Relaxed structures: C2/m CuAl(11-2) on Fm-3m ThSe(100)

2 cells of CuAl(11-2) on 6 of ThSe(100), with [132] along [011]; the film is strained by −0.3% and −1.8% in the plane and +0.9% along its normal. The learned potential PET-MAD placed the film on the substrate, for up to three pairs of terminations. DFT then relaxed up to 6 Å on each side of the interface, with the rest of the substrate held and the rest of the film rigid, and the same atoms of each slab alone.

The interface (50 Al, 50 Cu, 24 Se and 24 Th atoms), relaxed in r2SCAN+rVV10:
148
Lattice="8.3811 0 0 0 12.5716 0 0 0 38.4" pbc="T T F"
Se 0.02 4.12 7.554
Se 4.21 4.12 7.554
Se 0.02 8.31 7.554
Se 4.21 8.31 7.554
Se 0.02 12.501 7.554
Se 4.21 12.501 7.554
Th 2.115 2.022 8.161
Th 6.306 2.022 8.161
Th 2.115 6.213 8.161
Th 6.306 6.213 8.161
Th 2.115 10.403 8.161
Th 6.306 10.403 8.161
Th 0.011 4.158 10.649
Th 4.202 4.158 10.649
Th 0.011 8.348 10.649
Th 4.202 8.348 10.649
Th 0.011 12.539 10.649
Th 4.202 12.539 10.649
Se 2.107 2.063 11.015
Se 6.298 2.063 11.015
Se 2.107 6.253 11.015
Se 6.298 6.253 11.015
Se 2.107 10.444 11.015
Se 6.298 10.444 11.015
Se 4.208 4.198 13.736
Se 8.357 4.223 13.704
Se 4.171 8.324 13.812
Se 8.376 12.553 13.79
Se 4.183 0.04 13.918
Th 6.298 2.146 13.909
Th 2.071 2.17 13.911
Se 0.009 8.382 13.867
Th 2.147 10.443 13.869
Th 6.22 10.422 13.914
Th 2.097 6.245 13.95
Th 6.279 6.287 13.989
Se 1.944 10.613 16.73
Se 2.067 1.98 16.798
Se 6.3 2.037 16.839
Th 0.041 4.153 16.782
Se 6.41 10.772 16.769
Th 4.052 4.216 16.872
Se 1.987 6.479 16.864
Se 6.223 6.261 16.958
Th 4.206 8.588 16.976
Th 8.161 8.475 17.178
Th 4.186 0.025 17.518
Th 0.087 0.102 17.976
Cu 3.087 6.383 19.032
Al 1.943 10.162 19.44
Al 5.747 2.52 19.649
Al 6.7 5.136 19.598
Cu 4.3 10.635 19.628
Cu 8.096 3.192 19.725
Al 1.894 4.271 19.669
Cu 4.331 4.398 19.673
Al 5.825 8.716 19.661
Cu 2.549 12.42 19.811
Cu 8.181 9.393 19.95
Al 6.613 11.245 19.96
Cu 3.403 2.199 20.266
Cu 3.458 8.445 20.325
Al 1.243 7.35 20.372
Al 1.08 1.442 20.552
Cu 7.112 0.955 20.793
Al 4.694 0.146 20.909
Al 4.736 6.399 20.899
Cu 7.2 7.209 20.872
Cu 0.383 11.604 21.242
Cu 0.228 5.226 21.344
Cu 1.576 3.265 22.05
Cu 1.556 9.485 21.957
Al 4.054 3.909 22.081
Al 4.065 10.208 22.069
Al 7.46 3.18 22.252
Al 7.478 9.521 22.311
Cu 5.428 8.102 22.537
Al 2.922 1.363 22.631
Cu 5.411 1.818 22.559
Al 2.938 7.694 22.685
Cu 0.473 7.296 22.844
Cu 0.453 1.009 22.907
Al 6.797 12.177 22.895
Al 6.82 5.891 22.974
Al 1.844 5.197 23.387
Cu 4.352 5.933 23.434
Al 1.836 11.44 23.371
Cu 4.338 12.217 23.466
Cu 5.75 3.914 23.971
Cu 5.752 10.208 23.967
Cu 7.107 1.912 24.535
Cu 7.107 8.198 24.535
Al 1.214 2.676 24.559
Al 1.214 8.962 24.559
Al 4.641 1.928 24.949
Al 4.641 8.214 24.949
Cu 2.576 0.547 25.088
Cu 2.576 6.833 25.088
Al 0.1 0.136 25.244
Al 0.1 6.422 25.244
Cu 6.005 6.01 25.401
Cu 6.005 12.296 25.401
Al 3.939 4.628 25.538
Al 3.939 10.914 25.538
Al 7.368 3.881 25.931
Al 7.368 10.167 25.931
Cu 1.483 4.649 25.954
Cu 1.483 10.935 25.954
Cu 2.843 2.624 26.489
Cu 2.843 8.91 26.489
Cu 4.23 0.59 27.03
Cu 4.23 6.876 27.03
Al 6.703 1.378 27.096
Al 6.703 7.664 27.096
Al 1.79 0.633 27.519
Al 1.79 6.918 27.519
Cu 8.076 5.531 27.572
Cu 8.076 11.817 27.572
Al 5.618 5.129 27.791
Al 5.618 11.415 27.791
Cu 3.152 4.731 27.939
Cu 3.152 11.017 27.939
Al 1.099 3.331 28.09
Al 1.099 9.617 28.09
Al 4.48 2.593 28.39
Cu 7.011 3.345 28.444
Al 4.48 8.879 28.39
Cu 7.011 9.631 28.444
Cu 8.303 1.282 29.065
Cu 8.303 7.568 29.065
Cu 1.337 5.574 29.557
Cu 1.337 11.86 29.557
Al 4.031 0.031 29.707
Al 4.031 6.317 29.707
Cu 5.236 4.184 30.139
Al 7.263 5.544 30.055
Cu 5.236 10.469 30.139
Al 7.263 11.83 30.055
Cu 0.263 3.455 30.407
Cu 0.263 9.741 30.407
Al 1.837 1.494 30.54
Al 6.485 1.982 30.52
Al 2.775 3.995 30.522
Al 1.837 7.78 30.54
Al 6.485 8.268 30.52
Al 2.775 10.28 30.522
Cu 4.14 2.097 30.87
Cu 4.14 8.383 30.87

The strained slab of C2/m CuAl(11-2) alone (50 Al and 50 Cu atoms), relaxed in r2SCAN+rVV10:
100
Lattice="8.3811 0 0 0 12.5716 0 0 0 25.6" pbc="T T F"
Cu 3.01 6.418 6.932
Al 1.801 10.377 7.231
Cu 4.35 4.47 7.332
Al 1.901 4.345 7.409
Cu 4.275 10.737 7.414
Al 6.757 5.098 7.54
Al 5.715 8.841 7.641
Al 6.728 11.326 7.552
Al 5.774 2.633 7.663
Cu 8.1 9.365 7.75
Cu 8.188 3.136 7.764
Al 1.185 1.155 8.081
Cu 3.349 2.329 8.066
Al 1.163 7.405 8.087
Cu 3.344 8.549 8.052
Al 4.791 0.316 8.434
Cu 7.194 0.977 8.615
Al 4.724 6.482 8.627
Cu 7.162 7.249 8.659
Cu 2.662 11.968 8.867
Cu 0.251 5.271 9.133
Cu 0.243 11.555 9.081
Cu 1.553 3.247 9.732
Cu 1.551 9.521 9.721
Al 4.069 3.962 9.785
Al 4.109 10.162 9.837
Al 7.455 3.24 10.114
Al 7.459 9.535 10.114
Cu 5.42 1.836 10.33
Cu 5.428 8.11 10.341
Al 2.934 1.436 10.405
Al 2.912 7.698 10.407
Cu 0.449 1.054 10.618
Cu 0.459 7.318 10.614
Al 6.791 5.911 10.729
Al 6.785 12.216 10.699
Al 1.839 5.194 11.135
Cu 4.314 12.224 11.144
Cu 4.32 5.947 11.176
Al 1.792 11.454 11.186
Cu 5.718 3.946 11.748
Cu 5.725 10.241 11.749
Cu 7.088 1.932 12.291
Al 1.195 2.696 12.315
Cu 7.088 8.218 12.291
Al 1.195 8.982 12.315
Al 4.622 1.948 12.705
Al 4.622 8.234 12.705
Cu 2.557 0.567 12.844
Cu 2.557 6.853 12.844
Al 0.081 0.156 13
Al 0.081 6.442 13
Cu 5.986 6.03 13.157
Cu 5.986 12.316 13.157
Al 3.92 4.648 13.295
Al 3.92 10.934 13.295
Al 7.349 3.901 13.687
Cu 1.464 4.67 13.71
Al 7.349 10.187 13.687
Cu 1.464 10.955 13.71
Cu 2.823 2.644 14.245
Cu 2.823 8.93 14.245
Cu 4.21 0.61 14.786
Cu 4.21 6.896 14.786
Al 6.684 1.398 14.852
Al 6.684 7.684 14.852
Al 1.771 0.653 15.275
Cu 8.057 5.551 15.328
Al 1.771 6.939 15.275
Cu 8.057 11.837 15.328
Al 5.599 5.149 15.548
Al 5.599 11.434 15.548
Cu 3.133 4.752 15.695
Cu 3.133 11.037 15.695
Al 1.08 3.351 15.846
Al 1.08 9.637 15.846
Al 4.461 2.613 16.146
Al 4.461 8.899 16.146
Cu 6.992 3.365 16.2
Cu 6.992 9.651 16.2
Cu 8.284 1.302 16.821
Cu 8.284 7.588 16.821
Cu 1.318 5.594 17.313
Cu 1.318 11.88 17.313
Al 4.012 0.051 17.463
Al 4.012 6.337 17.463
Al 7.243 5.564 17.811
Al 7.243 11.85 17.811
Cu 5.217 4.204 17.895
Cu 5.217 10.489 17.895
Cu 0.244 3.476 18.163
Cu 0.244 9.761 18.163
Al 1.818 1.514 18.296
Al 6.466 2.002 18.276
Al 2.756 4.015 18.278
Al 1.818 7.8 18.296
Al 6.466 8.288 18.276
Al 2.756 10.3 18.278
Cu 4.121 2.117 18.626
Cu 4.121 8.403 18.626

The interface (50 Al, 50 Cu, 24 Se and 24 Th atoms), relaxed in r2SCAN+rVV10:
148
Lattice="8.3811 0 0 0 12.5716 0 0 0 38.4" pbc="T T F"
Se 0.02 4.12 7.634
Se 4.21 4.12 7.634
Se 0.02 8.31 7.634
Se 4.21 8.31 7.634
Se 0.02 12.501 7.634
Se 4.21 12.501 7.634
Th 2.115 2.022 8.241
Th 6.306 2.022 8.241
Th 2.115 6.213 8.241
Th 6.306 6.213 8.241
Th 2.115 10.403 8.241
Th 6.306 10.403 8.241
Th 0.011 4.158 10.729
Th 4.202 4.158 10.729
Th 0.011 8.348 10.729
Th 4.202 8.348 10.729
Th 0.011 12.539 10.729
Th 4.202 12.539 10.729
Se 2.107 2.063 11.095
Se 6.298 2.063 11.095
Se 2.107 6.253 11.095
Se 6.298 6.253 11.095
Se 2.107 10.444 11.095
Se 6.298 10.444 11.095
Se 4.216 4.139 13.824
Se 8.373 4.171 13.772
Se 4.167 8.279 13.849
Se 0.048 8.384 13.9
Se 0.006 12.434 13.892
Th 6.39 2.026 13.966
Th 2.019 2.054 14.009
Th 6.36 6.302 13.975
Th 2.16 10.416 14.019
Th 6.245 10.36 14.028
Se 4.214 12.556 13.956
Th 2.053 6.227 14.065
Se 5.976 5.871 16.718
Se 6.031 2.068 16.814
Se 2.449 2.174 16.846
Th 0.021 3.973 16.823
Se 1.907 10.38 16.915
Se 6.305 10.523 16.941
Th 0.137 0.202 17.024
Th 4.163 8.328 16.971
Se 2.161 6.078 17.064
Th 8.207 8.152 17.128
Th 4.027 12.376 17.689
Th 4.267 4.108 18.357
Cu 6.016 6.936 18.804
Cu 6.356 0.968 18.954
Cu 7.369 11.095 19.225
Cu 7.278 4.817 19.306
Cu 0.259 2.675 19.637
Al 1.781 0.672 19.756
Cu 0.332 9.056 19.823
Al 2.879 9.734 19.752
Al 6.247 9.023 20.016
Al 1.757 7.181 20.077
Cu 4.24 1.458 20.219
Cu 4.142 7.65 20.17
Al 6.397 2.898 20.435
Al 2.443 3.102 20.606
Cu 7.737 6.897 20.586
Cu 7.865 0.513 20.721
Al 5.597 11.861 20.711
Al 5.549 5.623 20.845
Al 0.54 4.767 21.096
Cu 3.077 5.47 21.112
Al 0.742 10.977 21.119
Cu 3.174 11.799 21.105
Cu 4.561 9.771 21.721
Cu 4.529 3.514 21.809
Cu 5.894 1.438 22.337
Al 0.122 2.273 22.292
Cu 5.878 7.765 22.262
Al 0.024 8.54 22.3
Al 3.435 1.408 22.649
Al 3.405 7.734 22.591
Cu 1.357 0.088 22.79
Cu 1.343 6.394 22.82
Al 7.277 5.999 22.997
Al 7.293 12.223 22.989
Cu 4.791 5.562 23.206
Cu 4.833 11.822 23.159
Al 2.681 4.215 23.286
Al 2.746 10.475 23.254
Al 6.227 3.417 23.693
Al 6.202 9.69 23.701
Cu 0.308 10.477 23.747
Cu 0.271 4.219 23.772
Cu 1.674 2.168 24.275
Cu 1.688 8.462 24.252
Cu 3.057 0.167 24.846
Cu 3.057 6.453 24.846
Al 5.545 0.931 24.87
Al 5.545 7.216 24.87
Al 0.591 0.183 25.261
Al 0.591 6.469 25.261
Cu 6.907 5.088 25.399
Cu 6.907 11.373 25.399
Al 4.431 4.677 25.556
Al 4.431 10.963 25.556
Cu 1.955 4.265 25.712
Cu 1.955 10.551 25.712
Al 8.27 2.883 25.85
Al 8.27 9.168 25.85
Al 3.338 2.115 26.223
Al 3.338 8.401 26.223
Cu 5.816 2.899 26.267
Cu 5.816 9.184 26.267
Cu 7.18 0.875 26.783
Cu 7.18 7.16 26.783
Cu 0.182 5.121 27.34
Cu 0.182 11.407 27.34
Al 2.628 5.922 27.425
Al 2.628 12.208 27.425
Al 6.125 5.163 27.827
Al 6.125 11.448 27.827
Cu 4.027 3.784 27.875
Cu 4.027 10.07 27.875
Al 1.562 3.336 28.06
Al 1.562 9.622 28.06
Cu 7.493 2.987 28.258
Cu 7.493 9.273 28.258
Al 5.457 1.579 28.411
Al 5.457 7.865 28.411
Al 0.212 0.766 28.847
Cu 2.994 1.611 28.773
Al 0.212 7.052 28.847
Cu 2.994 7.897 28.773
Cu 4.258 5.819 29.375
Cu 4.258 12.105 29.375
Cu 5.672 3.821 29.884
Cu 5.672 10.107 29.884
Al 0.047 4.566 30.041
Al 0.047 10.852 30.041
Cu 1.191 2.381 30.403
Al 3.2 3.786 30.353
Cu 1.191 8.667 30.403
Al 3.2 10.072 30.353
Al 2.211 0.097 30.591
Al 2.211 6.383 30.591
Cu 4.636 1.691 30.735
Al 6.312 6.066 30.665
Cu 4.636 7.977 30.735
Al 6.312 12.352 30.665
Al 7.173 2.213 30.826
Al 7.173 8.499 30.826

The strained slab of C2/m CuAl(11-2) alone (50 Al and 50 Cu atoms), relaxed in r2SCAN+rVV10:
100
Lattice="8.3811 0 0 0 12.5716 0 0 0 25.6" pbc="T T F"
Cu 6.099 0.609 6.801
Cu 6.099 6.895 6.801
Cu 7.399 4.761 7.301
Cu 7.399 11.047 7.301
Cu 0.283 2.702 7.816
Cu 0.283 8.988 7.816
Al 6.194 2.755 7.914
Al 6.194 9.041 7.914
Al 2.71 3.292 8.024
Al 2.71 9.578 8.024
Al 1.724 0.801 8.123
Al 1.724 7.087 8.123
Cu 4.171 1.313 8.181
Cu 4.171 7.599 8.181
Cu 7.717 0.538 8.579
Al 5.527 5.476 8.644
Cu 7.717 6.824 8.579
Al 5.527 11.762 8.644
Al 0.662 4.71 9.099
Cu 3.122 5.471 9.149
Al 0.663 10.996 9.099
Cu 3.122 11.756 9.149
Cu 4.545 3.453 9.664
Cu 4.545 9.739 9.664
Cu 5.881 1.435 10.185
Cu 5.88 7.721 10.185
Al 0.018 2.192 10.259
Al 0.018 8.478 10.259
Al 3.404 1.425 10.568
Al 3.404 7.711 10.568
Cu 1.353 0.064 10.809
Cu 1.353 6.35 10.809
Al 7.259 5.924 10.902
Al 7.259 12.209 10.901
Cu 4.8 5.519 11.111
Cu 4.8 11.805 11.111
Al 2.723 4.128 11.214
Al 2.723 10.414 11.214
Al 6.175 3.378 11.623
Al 6.175 9.664 11.623
Cu 0.274 4.157 11.678
Cu 0.274 10.443 11.678
Cu 1.669 2.142 12.223
Cu 1.669 8.428 12.223
Cu 3.04 0.132 12.778
Al 5.529 0.896 12.802
Cu 3.04 6.418 12.778
Al 5.529 7.182 12.802
Al 0.574 0.148 13.192
Al 0.574 6.434 13.192
Cu 6.89 5.053 13.331
Cu 6.89 11.338 13.331
Al 4.415 4.642 13.487
Al 4.415 10.928 13.487
Cu 1.938 4.23 13.644
Cu 1.938 10.516 13.644
Al 8.254 2.848 13.782
Al 8.254 9.134 13.782
Al 3.321 2.081 14.155
Cu 5.799 2.864 14.198
Al 3.321 8.366 14.155
Cu 5.799 9.15 14.198
Cu 7.164 0.84 14.715
Cu 7.164 7.125 14.715
Cu 0.166 5.086 15.272
Cu 0.166 11.372 15.272
Al 2.611 5.887 15.357
Al 2.611 12.173 15.357
Cu 4.01 3.75 15.807
Al 6.108 5.128 15.758
Cu 4.01 10.035 15.807
Al 6.108 11.414 15.758
Al 1.546 3.301 15.991
Al 1.546 9.587 15.991
Cu 7.476 2.952 16.19
Cu 7.476 9.238 16.19
Al 5.44 1.544 16.342
Al 5.44 7.83 16.342
Cu 2.978 1.576 16.705
Cu 2.978 7.862 16.705
Al 0.195 0.731 16.778
Al 0.195 7.017 16.778
Cu 4.241 5.785 17.306
Cu 4.241 12.07 17.306
Cu 5.655 3.786 17.816
Cu 5.655 10.072 17.816
Al 0.03 4.531 17.973
Al 0.03 10.817 17.973
Cu 1.175 2.347 18.334
Al 3.183 3.751 18.285
Cu 1.175 8.633 18.334
Al 3.183 10.037 18.285
Al 2.194 0.062 18.523
Al 2.194 6.348 18.523
Al 6.296 6.032 18.596
Al 6.296 12.317 18.596
Cu 4.619 1.656 18.666
Cu 4.619 7.942 18.666
Al 7.157 2.178 18.758
Al 7.157 8.464 18.758

The interface (50 Al, 50 Cu, 24 Se and 24 Th atoms), relaxed in r2SCAN+rVV10:
148
Lattice="8.3811 0 0 0 12.5716 0 0 0 38.4" pbc="T T F"
Se 0.02 4.12 7.432
Se 4.21 4.12 7.432
Se 0.02 8.31 7.432
Se 4.21 8.31 7.432
Se 0.02 12.501 7.432
Se 4.21 12.501 7.432
Th 2.115 2.022 8.039
Th 6.306 2.022 8.039
Th 2.115 6.213 8.039
Th 6.306 6.213 8.039
Th 2.115 10.403 8.039
Th 6.306 10.403 8.039
Th 0.011 4.158 10.527
Th 4.202 4.158 10.527
Th 0.011 8.348 10.527
Th 4.202 8.348 10.527
Th 0.011 12.539 10.527
Th 4.202 12.539 10.527
Se 2.107 2.063 10.893
Se 6.298 2.063 10.893
Se 2.107 6.253 10.893
Se 6.298 6.253 10.893
Se 2.107 10.444 10.893
Se 6.298 10.444 10.893
Se 4.256 4.118 13.579
Se 8.343 4.241 13.631
Se 0.046 8.301 13.671
Se 4.16 8.343 13.655
Se 4.195 12.552 13.67
Th 2.034 2.149 13.783
Th 6.381 2.057 13.774
Th 6.248 6.311 13.841
Th 2.103 10.4 13.763
Th 6.299 10.356 13.814
Se 0.026 12.494 13.769
Th 2.148 6.197 13.875
Se 2.261 1.865 16.619
Se 6.131 1.96 16.636
Th 4.099 4.201 16.669
Se 2.029 10.503 16.667
Se 6.248 10.682 16.672
Th 0.112 3.972 16.77
Se 6.333 6.131 16.771
Se 2.016 6.342 16.824
Th 4.261 8.369 16.811
Th 8.25 8.408 16.86
Th 8.379 0.128 17.312
Th 4.107 12.443 17.719
Al 2.318 3.635 19.386
Cu 4.721 3.604 19.376
Cu 4.731 9.99 19.38
Al 2.34 9.988 19.467
Al 7.219 10.514 19.463
Al 6.202 1.723 19.631
Cu 0.238 2.294 19.567
Al 7.044 4.264 19.608
Al 6.179 8.052 19.56
Cu 0.334 8.549 19.723
Al 1.766 0.213 20.047
Cu 3.723 7.852 20.005
Cu 3.828 1.486 20.147
Al 1.718 6.477 20.083
Al 4.904 5.726 20.429
Cu 7.672 0.123 20.527
Cu 7.61 6.456 20.591
Al 5.11 11.94 20.659
Cu 0.665 4.455 21.073
Cu 0.68 10.736 21.163
Cu 1.966 2.419 21.653
Cu 1.96 8.706 21.721
Al 4.529 3.183 21.807
Al 4.49 9.421 21.81
Al 7.871 2.413 21.998
Al 7.855 8.711 22.052
Cu 5.825 7.301 22.25
Cu 5.862 1.02 22.29
Al 3.363 0.65 22.444
Al 3.357 6.917 22.392
Cu 0.916 0.224 22.566
Cu 0.889 6.509 22.573
Al 7.2 5.12 22.662
Al 7.222 11.414 22.692
Al 2.276 4.388 23.08
Al 2.292 10.663 23.124
Cu 4.757 5.158 23.155
Cu 4.761 11.424 23.168
Cu 6.18 3.141 23.711
Cu 6.168 9.418 23.717
Cu 7.539 1.125 24.235
Al 1.622 1.917 24.243
Cu 7.527 7.404 24.238
Al 1.617 8.182 24.265
Al 5.076 1.134 24.684
Al 5.076 7.42 24.684
Cu 3.011 6.039 24.823
Cu 3.011 12.324 24.823
Al 0.536 5.628 24.98
Al 0.536 11.914 24.98
Cu 6.44 5.216 25.136
Cu 6.44 11.502 25.136
Al 4.375 3.834 25.274
Al 4.375 10.12 25.274
Al 7.803 3.087 25.666
Cu 1.91 3.851 25.69
Al 7.803 9.373 25.666
Cu 1.91 10.137 25.69
Cu 3.284 1.828 26.224
Cu 3.284 8.114 26.224
Al 7.143 0.594 26.825
Cu 4.67 6.086 26.765
Al 7.143 6.879 26.825
Cu 4.67 12.372 26.765
Al 2.211 6.119 27.234
Al 2.211 12.405 27.234
Cu 0.121 4.732 27.329
Cu 0.121 11.017 27.329
Al 6.062 4.346 27.549
Al 6.062 10.632 27.549
Cu 3.583 3.902 27.643
Cu 3.583 10.188 27.643
Al 1.515 2.518 27.799
Al 1.515 8.803 27.799
Al 4.941 1.802 28.151
Cu 7.431 2.541 28.225
Al 4.941 8.088 28.151
Cu 7.431 8.827 28.225
Cu 0.348 0.481 28.787
Cu 0.348 6.767 28.787
Cu 1.797 4.769 29.278
Al 4.262 5.551 29.306
Cu 1.797 11.055 29.278
Al 4.262 11.837 29.306
Cu 5.654 3.427 29.89
Al 7.802 4.68 29.859
Cu 5.654 9.713 29.89
Al 7.802 10.966 29.859
Cu 0.785 2.632 30.141
Cu 0.785 8.918 30.141
Al 3.234 3.171 30.247
Al 3.234 9.457 30.247
Al 2.236 0.686 30.326
Al 2.236 6.972 30.326
Al 7.058 1.335 30.456
Al 7.058 7.621 30.456
Cu 4.611 1.275 30.612
Cu 4.611 7.561 30.612
Cu 5.931 5.572 31.038
Cu 5.931 11.858 31.038

The strained slab of C2/m CuAl(11-2) alone (50 Al and 50 Cu atoms), relaxed in r2SCAN+rVV10:
100
Lattice="8.3811 0 0 0 12.5716 0 0 0 25.6" pbc="T T F"
Cu 5.037 3.594 6.952
Cu 5.037 9.879 6.952
Al 2.666 3.705 7.22
Al 2.666 9.991 7.22
Al 6.415 1.694 7.254
Al 7.352 4.211 7.256
Al 6.415 7.98 7.254
Al 7.352 10.497 7.256
Cu 0.547 2.224 7.39
Cu 0.547 8.51 7.39
Cu 3.942 1.529 7.647
Cu 3.942 7.815 7.647
Al 1.958 0.135 7.743
Al 1.958 6.42 7.743
Al 5.131 5.694 8.049
Al 5.13 11.98 8.049
Cu 7.866 0.127 8.242
Cu 7.866 6.413 8.242
Cu 0.877 4.408 8.735
Cu 0.877 10.694 8.735
Cu 2.17 2.362 9.346
Cu 2.17 8.648 9.346
Al 4.741 3.12 9.378
Al 4.741 9.406 9.378
Al 8.075 2.379 9.693
Al 8.075 8.665 9.693
Cu 6.052 0.967 9.876
Cu 6.052 7.252 9.876
Al 3.586 0.597 10.011
Al 3.586 6.883 10.011
Cu 1.117 0.176 10.229
Cu 1.117 6.462 10.229
Al 7.407 5.078 10.292
Al 7.407 11.364 10.292
Al 2.501 4.34 10.701
Al 2.501 10.625 10.7
Cu 4.962 5.101 10.755
Cu 4.962 11.387 10.755
Cu 6.363 3.092 11.337
Cu 6.363 9.378 11.337
Cu 7.722 1.073 11.863
Al 1.824 1.857 11.886
Cu 7.722 7.358 11.863
Al 1.824 8.143 11.886
Al 5.27 1.087 12.291
Al 5.27 7.373 12.291
Cu 3.206 5.992 12.43
Cu 3.206 12.277 12.43
Al 0.73 5.581 12.586
Al 0.73 11.867 12.586
Cu 6.634 5.169 12.743
Cu 6.634 11.455 12.743
Al 4.569 3.787 12.88
Al 4.569 10.073 12.88
Al 7.997 3.04 13.273
Cu 2.104 3.804 13.297
Al 7.997 9.326 13.273
Cu 2.104 10.09 13.297
Cu 3.478 1.781 13.831
Cu 3.478 8.067 13.831
Al 7.337 0.546 14.432
Cu 4.864 6.039 14.372
Al 7.337 6.832 14.432
Cu 4.864 12.325 14.372
Al 2.405 6.072 14.841
Al 2.405 12.358 14.841
Cu 0.315 4.685 14.936
Cu 0.315 10.97 14.936
Cu 3.777 3.856 15.25
Al 6.256 4.299 15.155
Cu 3.777 10.141 15.25
Al 6.256 10.585 15.155
Al 1.709 2.471 15.405
Al 1.709 8.756 15.405
Al 5.135 1.755 15.758
Cu 7.625 2.494 15.832
Al 5.135 8.04 15.758
Cu 7.625 8.78 15.832
Cu 0.542 0.434 16.393
Cu 0.542 6.72 16.393
Cu 1.991 4.722 16.884
Al 4.456 5.504 16.912
Cu 1.991 11.008 16.884
Al 4.456 11.79 16.912
Cu 5.848 3.38 17.496
Al 7.996 4.633 17.466
Cu 5.848 9.666 17.496
Al 7.996 10.919 17.466
Cu 0.979 2.585 17.747
Cu 0.979 8.871 17.747
Al 2.43 0.639 17.933
Al 3.428 3.124 17.854
Al 2.43 6.925 17.933
Al 3.428 9.41 17.854
Al 7.252 1.288 18.062
Al 7.252 7.574 18.062
Cu 4.806 1.228 18.219
Cu 4.806 7.514 18.219
Cu 6.126 5.525 18.645
Cu 6.126 11.811 18.645
